Relaxed surfaces of W5Ta6Sn2 (P4/mmm)

Miller indices refer to the conventional cell with roughly a = 3.2 Å, c = 22.5 Å. A slab's termination, or an adsorbate's site, needn't be the most stable one. Unless it was free, the lattice is the bulk crystal's, which may come from another functional.

A (001) slab (2 Sn, 6 Ta and 5 W atoms), relaxed in r2SCAN:
13
Lattice="3.2458 0 0 0 3.2458 0 0 0 34.5543" pbc="T T F"
Sn 0 0 7.503
Ta 1.623 1.623 9.357
W 0 0 10.837
Ta 1.623 1.623 12.471
W 0 0 14.071
Ta 1.623 1.623 15.672
W 0 0 17.277
Ta 1.623 1.623 18.882
W 0 0 20.484
Ta 1.623 1.623 22.083
W 0 0 23.717
Ta 1.623 1.623 25.197
Sn 0 0 27.051

A (111) slab (10 Sn, 30 Ta and 25 W atoms), relaxed in r2SCAN:
65
Lattice="4.5903 0 0 2.2951 22.6409 0 0 0 26.0257" pbc="T T F"
Sn 4.59 13.752 6.4
Ta 2.295 14.808 7.571
W 4.59 16.281 7.768
Ta 2.295 17.802 8.007
W 4.59 19.379 8.184
Ta 2.295 20.914 8.349
W 4.59 22.483 8.537
Ta 4.59 1.412 8.711
W 2.295 2.948 8.891
Ta 4.59 4.528 9.077
Sn 2.295 9.259 9.081
W 2.295 6.076 9.231
Ta 4.59 7.519 9.311
Sn 2.295 12.505 9.381
Ta 4.59 14.325 9.663
W 2.295 15.853 10.009
Ta 4.59 17.453 10.216
W 2.295 19.046 10.391
Ta 4.59 20.629 10.589
W 2.295 22.217 10.754
Ta 2.295 1.163 10.95
W 4.59 2.753 11.122
Ta 2.295 4.334 11.317
W 4.59 5.951 11.481
Ta 2.295 7.454 11.591
Sn 4.59 9.273 11.703
Sn 4.59 12.194 11.836
Ta 2.295 13.995 12.079
W 4.59 15.486 12.252
Ta 2.295 17.134 12.452
W 4.59 18.75 12.644
Ta 2.295 20.343 12.829
W 4.59 21.943 13.013
Ta 4.59 0.902 13.197
W 2.295 2.495 13.381
Ta 4.59 4.111 13.574
W 2.295 5.759 13.774
Ta 4.59 7.249 13.947
Sn 2.295 9.051 14.189
Sn 2.295 11.972 14.323
Ta 4.59 13.791 14.434
W 2.295 15.294 14.545
Ta 4.59 16.911 14.708
W 2.295 18.491 14.903
Ta 4.59 20.082 15.075
W 2.295 21.668 15.272
Ta 2.295 0.616 15.437
W 4.59 2.198 15.635
Ta 2.295 3.792 15.81
W 4.59 5.391 16.017
Ta 2.295 6.92 16.362
Sn 4.59 8.74 16.645
Ta 2.295 13.726 16.714
W 4.59 15.169 16.795
Sn 4.59 11.986 16.945
Ta 2.295 16.717 16.949
W 4.59 18.297 17.134
Ta 2.295 19.833 17.315
W 4.59 21.403 17.489
Ta 4.59 0.331 17.676
W 2.295 1.866 17.842
Ta 4.59 3.443 18.019
W 2.295 4.963 18.258
Ta 4.59 6.436 18.454
Sn 2.295 7.493 19.626

A (112) slab (10 Sn, 30 Ta and 25 W atoms), relaxed in r2SCAN with the first 27 atoms held:
65
Lattice="4.5903 0 0 0 22.9872 0 0 0 27.8204" pbc="T T F"
W 2.295 21.612 11.661
Sn 0 11.525 11.948
Ta 0 0.2 11.982
W 2.295 1.762 12.301
Ta 2.295 13.359 12.322
Ta 0 3.35 12.624
W 0 14.849 12.625
W 2.295 4.93 12.946
Ta 2.295 16.429 12.947
Ta 0 6.42 13.25
W 0 18.017 13.271
Sn 2.295 8.254 13.624
Ta 2.295 19.579 13.589
W 0 21.154 13.91
Sn 2.295 11.066 14.197
Ta 2.295 22.729 14.231
W 0 1.304 14.549
Ta 0 12.901 14.571
Ta 2.295 2.891 14.873
W 2.295 14.391 14.874
W 0 4.471 15.195
Ta 0 15.971 15.196
Ta 2.295 5.962 15.499
W 2.295 17.559 15.52
Ta 0 19.121 15.838
Sn 0 7.796 15.873
W 2.295 20.696 16.159
Sn 0 13.694 6.545
Ta 2.295 14.615 7.805
W 0 16.032 8.196
Ta 2.295 17.513 8.552
W 0 19.054 8.863
Ta 2.295 20.56 9.157
Sn 2.295 12.318 9.546
W 0 22.096 9.476
Ta 2.295 0.661 9.787
Ta 0 13.938 9.947
W 0 2.18 10.104
Ta 2.295 3.75 10.434
W 2.295 15.392 10.384
W 0 5.289 10.747
Ta 0 16.963 10.744
Ta 2.295 6.724 11.005
W 2.295 18.519 11.047
Sn 0 8.545 11.077
Ta 0 20.068 11.374
Ta 0 22.24 16.446
Sn 0 10.776 16.744
W 2.295 0.802 16.773
Ta 2.295 12.597 16.816
Ta 0 2.357 17.077
W 0 14.032 17.074
W 2.295 3.929 17.436
Ta 2.295 15.571 17.386
W 0 17.141 17.716
Ta 0 5.383 17.874
Ta 2.295 18.66 18.034
Sn 2.295 7.003 18.274
W 0 20.212 18.344
Ta 2.295 21.748 18.664
W 0 0.267 18.958
Ta 2.295 1.807 19.268
W 0 3.289 19.625
Ta 2.295 4.705 20.015
Sn 0 5.627 21.276

A (113) slab (10 Sn, 30 Ta and 25 W atoms), relaxed in r2SCAN with the first 37 atoms held:
65
Lattice="4.5903 0 0 2.2951 23.5532 0 0 0 29.4252" pbc="T T F"
Ta 4.59 2.598 11.732
Sn 4.59 10.801 11.84
Ta 4.59 19.333 12.048
W 2.295 4.14 12.204
Ta 2.295 12.591 12.387
W 2.295 20.869 12.518
Ta 4.59 5.595 12.648
W 4.59 14.045 12.832
Ta 4.59 22.406 12.987
Sn 2.295 7.385 13.196
Ta 2.295 15.587 13.303
W 4.59 0.378 13.454
W 4.59 17.137 13.777
Ta 2.295 1.927 13.927
Sn 2.295 10.13 14.035
Ta 2.295 18.662 14.243
W 4.59 3.469 14.399
Ta 4.59 11.92 14.582
W 4.59 20.198 14.713
Ta 2.295 4.924 14.843
W 2.295 13.374 15.027
Ta 2.295 21.735 15.182
Sn 4.59 6.714 15.391
Ta 4.59 14.916 15.498
W 4.59 23.26 15.648
W 2.295 16.466 15.972
Ta 4.59 1.256 16.122
Sn 4.59 9.459 16.23
Ta 4.59 17.991 16.438
W 2.295 2.798 16.594
Ta 2.295 11.249 16.777
W 2.295 19.527 16.907
Ta 4.59 4.253 17.038
W 4.59 12.703 17.221
Ta 4.59 21.064 17.377
Sn 2.295 6.043 17.585
Ta 2.295 14.245 17.693
Sn 4.59 13.498 6.644
Ta 2.295 14.292 7.989
W 4.59 15.655 8.524
Ta 2.295 17.098 9.019
Sn 2.295 11.856 9.504
W 4.59 18.595 9.465
Ta 2.295 20.075 9.917
Ta 4.59 13.412 10.061
W 4.59 21.57 10.39
W 2.295 14.805 10.639
Ta 2.295 23.095 10.852
Ta 4.59 16.328 11.153
W 2.295 1.04 11.317
W 2.295 17.843 11.6
W 2.295 22.554 17.825
W 4.59 15.803 18.108
Ta 2.295 0.516 18.272
Ta 2.295 17.302 18.574
W 4.59 2.039 18.786
W 4.59 18.827 19.035
Ta 2.295 3.431 19.364
Ta 2.295 20.321 19.508
Sn 4.59 4.988 19.921
W 4.59 21.802 19.96
Ta 2.295 23.299 20.406
W 2.295 1.189 20.901
Ta 4.59 2.551 21.437
Sn 2.295 3.346 22.781

A (110) slab (10 Sn, 30 Ta and 25 W atoms), relaxed in r2SCAN:
65
Lattice="4.5903 0 0 0 22.5243 0 0 0 24.0806" pbc="T T F"
Sn 0 9.083 6.625
Sn 0 13.442 6.625
W 0 0 7.523
Ta 2.295 1.578 7.519
W 0 3.116 7.528
Ta 2.295 4.704 7.54
W 0 6.252 7.485
Ta 2.295 7.726 7.483
Ta 2.295 14.798 7.483
W 0 16.273 7.485
Ta 2.295 17.821 7.54
W 0 19.408 7.528
Ta 2.295 20.946 7.519
Ta 0 7.932 9.632
Sn 2.295 9.782 9.565
Sn 2.295 12.742 9.565
Ta 0 14.592 9.632
W 2.295 0 9.76
Ta 0 1.592 9.777
W 2.295 3.182 9.765
Ta 0 4.779 9.774
W 2.295 6.384 9.765
W 2.295 16.14 9.765
Ta 0 17.745 9.774
W 2.295 19.343 9.765
Ta 0 20.933 9.777
W 0 0 12.04
Ta 2.295 1.604 12.04
W 0 3.2 12.04
Ta 2.295 4.825 12.04
W 0 6.479 12.04
Ta 2.295 7.97 12.04
Sn 0 9.788 12.04
Sn 0 12.737 12.04
Ta 2.295 14.554 12.04
W 0 16.045 12.04
Ta 2.295 17.699 12.04
W 0 19.325 12.04
Ta 2.295 20.92 12.04
W 2.295 0 14.32
Ta 0 1.592 14.304
W 2.295 3.182 14.316
Ta 0 4.779 14.306
W 2.295 6.384 14.316
W 2.295 16.14 14.316
Ta 0 17.745 14.306
W 2.295 19.343 14.316
Ta 0 20.933 14.304
Ta 0 7.932 14.448
Ta 0 14.592 14.448
Sn 2.295 9.782 14.515
Sn 2.295 12.742 14.515
Ta 2.295 4.704 16.541
Ta 2.295 17.821 16.541
W 0 0 16.557
Ta 2.295 1.578 16.562
W 0 3.116 16.553
W 0 6.252 16.596
Ta 2.295 7.726 16.598
Ta 2.295 14.798 16.598
W 0 16.273 16.596
W 0 19.408 16.553
Ta 2.295 20.946 16.562
Sn 0 9.083 17.456
Sn 0 13.442 17.456

A (105) slab (8 Sn, 24 Ta and 20 W atoms), relaxed in r2SCAN with the first 20 atoms held:
52
Lattice="3.2458 0 0 0 27.762 0 0 0 25.0635" pbc="T T F"
Ta 1.623 12.769 10.515
Sn 0 10.302 10.737
Ta 1.623 24.322 10.838
W 0 22.07 11.215
Ta 1.623 19.817 11.592
Sn 0 6.076 11.693
Ta 1.623 3.608 11.915
W 0 17.575 11.977
W 0 1.425 12.343
Ta 1.623 15.311 12.347
W 0 13.054 12.721
Ta 1.623 26.93 12.717
Ta 1.623 10.872 13.148
W 0 24.667 13.086
Sn 0 8.404 13.371
Ta 1.623 22.425 13.471
W 0 20.172 13.848
Ta 1.623 17.92 14.226
Sn 0 4.178 14.326
Ta 1.623 1.711 14.549
Ta 1.623 2.651 7.596
Ta 1.623 15.092 7.743
W 0 17.163 7.728
W 0 0.594 7.875
Sn 0 12.703 8.052
Ta 1.623 26.148 8.264
W 0 23.956 8.64
Ta 1.623 21.752 8.991
Sn 0 7.767 9.165
Ta 1.623 5.317 9.284
W 0 19.514 9.296
W 0 3.22 9.669
Ta 1.623 17.278 9.832
W 0 15.008 10.038
Ta 1.623 0.976 10.12
W 0 26.531 10.469
W 0 15.71 14.595
Ta 1.623 13.504 14.944
W 0 27.234 15.025
Ta 1.623 24.963 15.232
W 0 11.26 15.394
Ta 1.623 9.163 15.779
W 0 22.728 15.767
Sn 0 6.713 15.898
Ta 1.623 20.49 16.073
W 0 18.286 16.423
Ta 1.623 16.093 16.8
Sn 0 1.777 17.011
W 0 13.886 17.188
W 0 25.079 17.335
Ta 1.623 27.15 17.321
Ta 1.623 11.829 17.467

A (216) slab (16 Sn, 48 Ta and 40 W atoms), relaxed in r2SCAN with the first 42 atoms held:
104
Lattice="7.2579 0 0 -2.9032 24.1495 0 0 0 26.3105" pbc="T T F"
Ta 6.532 1.904 11.027
W 1.452 3.665 11.124
Ta 3.629 5.425 11.222
W 5.806 7.174 11.324
Ta 0.726 8.947 11.416
W 2.903 10.713 11.512
Ta 5.081 12.393 11.64
Sn 0 14.401 11.642
Sn 4.355 17.601 11.961
Ta -0.726 19.609 11.963
W 1.452 21.289 12.091
Ta 3.629 23.055 12.186
W 1.452 0.679 12.279
Ta 3.629 2.427 12.381
W 5.806 4.188 12.478
Ta 0.726 5.949 12.576
W 2.903 7.697 12.678
Ta 5.081 9.47 12.77
W 0 11.236 12.866
Ta 2.177 12.917 12.994
Sn 4.355 14.924 12.996
Sn 1.452 18.125 13.315
Ta 3.629 20.132 13.317
W -1.452 21.813 13.445
Ta 0.726 23.579 13.54
W 5.806 1.202 13.633
Ta 0.726 2.951 13.735
W 2.903 4.712 13.832
Ta 5.081 6.472 13.93
W 0 8.221 14.032
Ta 2.177 9.994 14.124
W 4.355 11.76 14.219
Ta -0.726 13.44 14.348
Sn 1.452 15.448 14.35
Sn -1.452 18.648 14.669
Ta 0.726 20.656 14.67
W 2.903 22.336 14.799
Ta -2.177 24.102 14.894
W 2.903 1.726 14.987
Ta 5.081 3.475 15.089
W 0 5.235 15.186
Ta 2.177 6.996 15.283
Sn 1.576 11.649 6.869
Ta -0.937 10.51 7.585
W 4.221 8.902 7.716
Ta -2.103 21.559 8.334
W -0.016 23.262 8.396
Ta 4.986 0.796 8.464
W -0.106 2.552 8.614
Ta 2.06 4.322 8.655
W 4.245 6.071 8.729
Ta -0.811 7.806 8.785
W 1.345 9.553 8.826
Ta 3.583 11.203 8.791
Sn -1.436 13.023 8.851
Sn 3.056 16.685 9.304
Ta -2.128 18.732 9.428
W -0.035 20.339 9.413
Ta 2.161 22.052 9.497
W 4.377 23.818 9.553
Ta 2.2 1.43 9.674
W 4.366 3.199 9.73
Ta 6.53 4.915 9.873
W 1.451 6.637 9.94
Ta 3.613 8.388 10.134
Ta 0.808 11.799 10.149
Sn 2.93 13.8 10.125
W 5.774 10.147 10.154
Sn 0.141 17.137 10.162
Ta 2.204 19.206 10.572
W 4.356 20.849 10.73
W 4.363 0.17 10.933
Ta -0.713 22.59 10.852
W 4.346 8.73 15.377
Ta -0.739 10.459 15.458
W 1.451 12.2 15.581
Ta 3.602 13.843 15.738
Sn -1.592 15.912 16.149
Ta 5.097 0.512 16.177
Sn 2.877 19.249 16.186
Ta -2.259 21.251 16.162
W 0.032 22.902 16.156
W 0 2.263 16.371
Ta 2.179 3.985 16.437
W 4.343 5.7 16.581
Ta -0.749 7.47 16.637
W 1.429 9.231 16.758
Ta 3.646 10.997 16.814
W -1.416 12.71 16.898
Ta 0.676 14.317 16.882
Sn 2.75 16.364 17.007
Ta 2.263 1.093 17.526
Sn -0.016 20.026 17.459
Ta 2.223 21.846 17.519
W -2.797 23.496 17.485
W 4.464 2.829 17.582
Ta 6.649 4.578 17.655
W 1.558 6.348 17.697
Ta 3.724 8.104 17.847
W 5.822 9.787 17.914
Ta 0.651 11.49 17.977
W 4.488 -0.002 18.594
Ta -0.514 22.539 18.725
Sn 4.23 21.4 19.441

A (213) slab (16 Sn, 48 Ta and 40 W atoms), relaxed in r2SCAN with the first 47 atoms held:
104
Lattice="7.2579 0 0 -1.4516 22.9414 0 0 0 28.3203" pbc="T T F"
Ta 3.629 9.877 11.726
W 2.903 21.452 11.706
W 1.452 5.072 11.915
Ta 0.726 16.646 11.895
Ta 6.532 0.213 12.115
Sn 5.806 11.853 12.083
Ta 3.629 6.8 12.32
W 2.903 18.277 12.319
W 1.452 1.929 12.523
W 5.806 8.522 12.727
Ta 5.081 19.998 12.726
Ta 3.629 3.644 12.931
Sn 2.903 14.946 12.963
W 0 21.727 13.131
Ta 0.726 10.153 13.151
W 5.806 5.347 13.341
Ta 5.081 16.922 13.32
Ta 3.629 0.489 13.541
Sn 2.903 12.128 13.508
Ta 0.726 7.076 13.746
W 0 18.553 13.744
W 5.806 2.204 13.948
W 2.903 8.797 14.152
Ta 2.177 20.274 14.151
Ta 0.726 3.92 14.356
Sn 0 15.222 14.388
Ta 5.081 10.428 14.576
W 4.355 22.003 14.556
Ta 2.177 17.197 14.746
W 2.903 5.623 14.766
Sn 0 12.404 14.933
Ta 0.726 0.764 14.966
Ta 5.081 7.352 15.171
W 4.355 18.828 15.17
W 2.903 2.48 15.373
W 0 9.073 15.577
Ta -0.726 20.549 15.576
Ta 5.081 4.195 15.781
Sn 4.355 15.497 15.814
Ta 2.177 10.704 16.001
W 1.452 22.278 15.981
W 0 5.898 16.191
Ta -0.726 17.473 16.171
Ta 5.081 1.04 16.391
Sn 4.355 12.679 16.358
Ta 2.177 7.627 16.596
W 1.452 19.104 16.595
Sn 0.261 9.866 6.867
Ta 5.046 8.736 7.6
Ta 5.073 5.884 8.261
W -0.093 7.522 8.5
Ta 2.117 9.129 8.828
Ta 5.164 2.81 8.876
W -0.07 4.459 9.112
Sn 4.306 11.005 9.08
Ta 2.1 6.152 9.493
Ta 3.716 22.617 9.465
W -0.052 1.356 9.711
W 4.33 7.884 9.911
Ta 2.097 3.055 10.098
Ta 3.71 19.474 10.084
Ta 6.582 9.579 10.159
Sn 1.588 14.468 10.166
W 5.755 21.171 10.308
W 4.336 4.759 10.517
Sn 1.455 11.516 10.464
Ta 3.663 16.469 10.621
Ta 0.655 22.865 10.698
Ta 6.52 6.487 10.945
W 5.768 18.024 10.92
W 4.349 1.63 11.097
Sn 5.898 14.768 11.072
W 1.445 8.232 11.283
Ta 0.66 19.722 11.318
Ta 6.535 3.353 11.546
W -0.034 2.773 16.783
W 4.401 9.238 17.01
Ta 3.635 20.867 16.968
Ta 2.187 4.465 17.16
Ta 6.53 10.84 17.4
Sn 1.427 15.853 17.439
W 5.802 22.598 17.395
W 4.351 6.177 17.701
Ta 3.554 17.807 17.735
Ta 2.182 1.361 17.754
Sn 1.396 12.831 17.763
Ta 6.598 7.855 17.974
W 5.818 19.453 18.016
W 1.389 9.555 18.223
W 4.384 3.076 18.27
Ta 0.736 21.172 18.343
Ta 6.567 4.766 18.59
W 1.675 6.373 18.813
Sn 5.8 16.399 18.816
W 4.327 0.017 18.889
Ta 6.564 1.654 19.198
Ta 0.765 18.201 19.188
W 1.356 3.293 19.389
W 3.015 19.846 19.409
Ta 5.128 21.547 19.744
W 1.683 0.204 20.008
Ta 5.24 18.661 20.48
W 0.037 20.252 20.646
Sn 2.709 17.512 21.062

A (215) slab (16 Sn, 48 Ta and 40 W atoms), relaxed in r2SCAN with the first 40 atoms held:
104
Lattice="7.2579 0 0 0 23.6647 0 0 0 25.7587" pbc="T T F"
W 0 2.226 10.807
Ta 2.177 3.978 11.005
Sn 5.806 15.647 11.058
W 4.355 5.718 11.207
Ta 0.726 17.651 11.174
Ta 6.532 7.483 11.401
W 2.903 19.321 11.399
W 1.452 9.241 11.597
Ta 5.081 21.079 11.595
Ta 3.629 10.911 11.821
W 0 22.844 11.789
Sn 5.806 12.915 11.938
Ta 2.177 0.919 11.991
W 4.355 2.671 12.189
Ta 6.532 4.423 12.386
Sn 2.903 16.092 12.439
W 1.452 6.163 12.588
Ta 5.081 18.096 12.556
Ta 3.629 7.928 12.782
W 0 19.766 12.78
W 5.806 9.686 12.978
Ta 2.177 21.524 12.976
Ta 0.726 11.356 13.203
W 4.355 23.289 13.17
Sn 2.903 13.36 13.319
Ta 6.532 1.364 13.372
W 1.452 3.116 13.57
Ta 3.629 4.868 13.768
Sn 0 16.537 13.821
Ta 2.177 18.541 13.938
W 5.806 6.609 13.97
Ta 0.726 8.373 14.164
W 4.355 20.212 14.162
W 2.903 10.131 14.36
Ta 6.532 21.969 14.358
W 1.452 0.069 14.552
Ta 5.081 11.801 14.584
Sn 0 13.805 14.701
Ta 3.629 1.809 14.754
W 5.806 3.562 14.952
Sn 0.117 10.627 7.184
W 2.755 7.694 7.721
Ta 4.899 9.342 7.746
Ta 6.602 19.809 7.668
W 1.431 21.503 7.826
Ta 3.533 23.175 7.99
W 5.698 1.261 8.247
Ta 0.615 3.033 8.384
Sn 4.52 14.879 8.361
W 2.792 4.782 8.56
Ta 6.579 16.927 8.593
Ta 4.99 6.522 8.703
W 1.417 18.525 8.67
W 7.176 8.264 8.856
Ta 3.61 20.231 8.857
Ta 2.217 9.923 8.951
Sn 4.407 11.922 8.972
W 5.828 22 9.013
Ta 0.746 0.082 9.235
Sn 1.599 15.305 9.208
W 2.918 1.842 9.391
Ta 5.077 3.554 9.629
W 7.248 5.271 9.79
Ta 3.661 17.326 9.769
W 5.808 18.963 10.019
Ta 2.157 7.005 10.094
W 4.332 8.753 10.238
Ta 0.74 20.692 10.24
Ta 6.575 10.423 10.308
Sn 1.467 12.411 10.392
W 2.911 22.415 10.418
Ta 5.077 0.48 10.627
Ta 0.73 5.307 15.131
W 2.896 7.037 15.34
Sn 4.339 17.041 15.367
Ta 5.067 8.761 15.519
Ta 6.489 19.029 15.45
W 1.475 20.7 15.521
W 7.257 10.49 15.739
Ta 3.65 22.447 15.664
W 5.816 0.517 15.969
Ta 2.146 12.126 15.99
Ta 0.73 2.234 16.13
W 2.888 3.945 16.368
Ta 5.06 5.705 16.524
Sn 4.207 14.147 16.55
W 7.236 7.452 16.745
Sn 1.399 17.53 16.787
Ta 3.589 19.529 16.807
Ta 2.196 9.221 16.902
W 5.889 21.188 16.902
W 4.39 10.927 17.088
Ta 0.817 22.93 17.056
W 3.014 1.006 17.199
Ta 6.485 12.525 17.165
Ta 5.192 2.754 17.374
Sn 1.286 14.573 17.398
W 0.108 4.527 17.511
Ta 2.273 6.277 17.769
W 4.375 7.949 17.932
Ta 0.908 20.11 18.013
W 3.051 21.758 18.038
Ta 6.462 9.643 18.091
Sn 5.689 18.825 18.575

A (212) slab (16 Sn, 48 Ta and 40 W atoms), relaxed in r2SCAN:
104
Lattice="7.2579 0 0 1.4516 22.7106 0 0 0 26.6227" pbc="T T F"
W 1.413 6.435 7.652
Ta 3.449 8.035 7.911
Sn 5.734 9.822 8.019
Ta 8.078 21.411 8
W 1.167 3.399 8.12
Sn 5.928 13.245 8.134
Ta 3.538 5.097 8.443
Ta 8.055 18.242 8.412
W 1.407 0.402 8.451
Ta 3.518 2.006 8.821
Ta 7.995 15.197 8.77
W 2.85 19.939 8.755
W 5.698 6.814 8.876
Sn 3.051 13.527 8.968
W 2.856 16.746 9.129
W 5.784 3.658 9.245
Ta 0.728 8.415 9.239
Ta 5.039 21.572 9.22
Sn 2.878 10.388 9.582
Ta 5.008 18.407 9.637
W 5.791 0.555 9.685
Ta 0.683 5.367 9.872
Ta 5.102 15.399 10.006
W 7.272 20.106 10.142
Ta 0.685 2.22 10.333
W 2.86 7.072 10.307
W 7.255 16.94 10.57
W 2.869 3.896 10.74
Ta 2.183 21.766 10.706
Ta 5.048 8.677 10.754
Sn 7.235 13.461 10.963
Ta 2.19 18.58 11.114
W 2.91 0.728 11.155
Ta 5.051 5.589 11.244
Sn 7.254 10.577 11.186
Ta 2.191 15.402 11.366
W 4.371 20.255 11.567
Ta 5.056 2.412 11.655
W 7.238 7.345 11.722
W 4.359 17.044 12.001
Ta 6.538 21.935 12.089
W 7.22 4.116 12.208
Ta 2.178 8.956 12.248
Sn 4.334 13.698 12.363
Ta 6.538 18.75 12.526
W 7.244 0.914 12.635
Ta 2.155 5.814 12.689
Sn 4.364 10.822 12.716
Ta 6.508 15.631 12.897
W 1.468 20.449 13.037
Ta 2.162 2.615 13.102
W 4.339 7.535 13.166
W 1.468 17.217 13.457
Ta 3.644 22.137 13.52
W 4.339 4.303 13.586
Ta 6.556 9.121 13.726
Sn 1.442 13.929 13.907
Ta 3.651 18.937 13.933
W 4.369 1.127 13.988
Ta 6.526 6.002 14.097
Sn 1.472 11.054 14.26
Ta 3.629 15.796 14.374
W 5.844 20.636 14.414
Ta 6.526 2.817 14.534
W 1.447 7.708 14.622
W 5.827 17.407 14.9
Ta 8.008 22.339 14.968
W 1.436 4.496 15.056
Ta 3.616 9.35 15.257
Sn 5.81 14.175 15.436
Ta 8.013 19.162 15.378
W 1.445 1.313 15.468
Ta 3.616 6.172 15.508
Sn 5.829 11.291 15.66
Ta 3.623 2.986 15.917
Ta 8.017 16.075 15.869
W 2.937 20.856 15.882
W 5.81 7.812 16.053
W 2.946 17.679 16.316
Ta 5.121 22.532 16.29
W 5.792 4.646 16.48
Ta 0.704 9.353 16.617
Ta 5.124 19.384 16.751
W 5.822 1.486 16.938
Ta 0.798 6.345 16.985
Sn 2.928 14.364 17.041
Ta 0.768 3.18 17.402
Ta 5.078 16.336 17.383
W 7.281 21.093 17.378
W 2.951 8.006 17.494
Sn 2.756 11.225 17.654
W 7.366 17.937 17.747
Ta 0.837 0.035 17.802
W 2.957 4.813 17.868
Ta 5.07 9.555 17.853
W 2.947 1.639 18.172
Ta 5.009 6.51 18.211
Ta 2.268 19.655 18.179
Sn 7.136 11.507 18.488
W 4.64 21.353 18.502
Ta 4.986 3.341 18.623
Sn 7.33 14.93 18.604
Ta 2.357 16.717 18.712
W 4.393 18.316 18.971
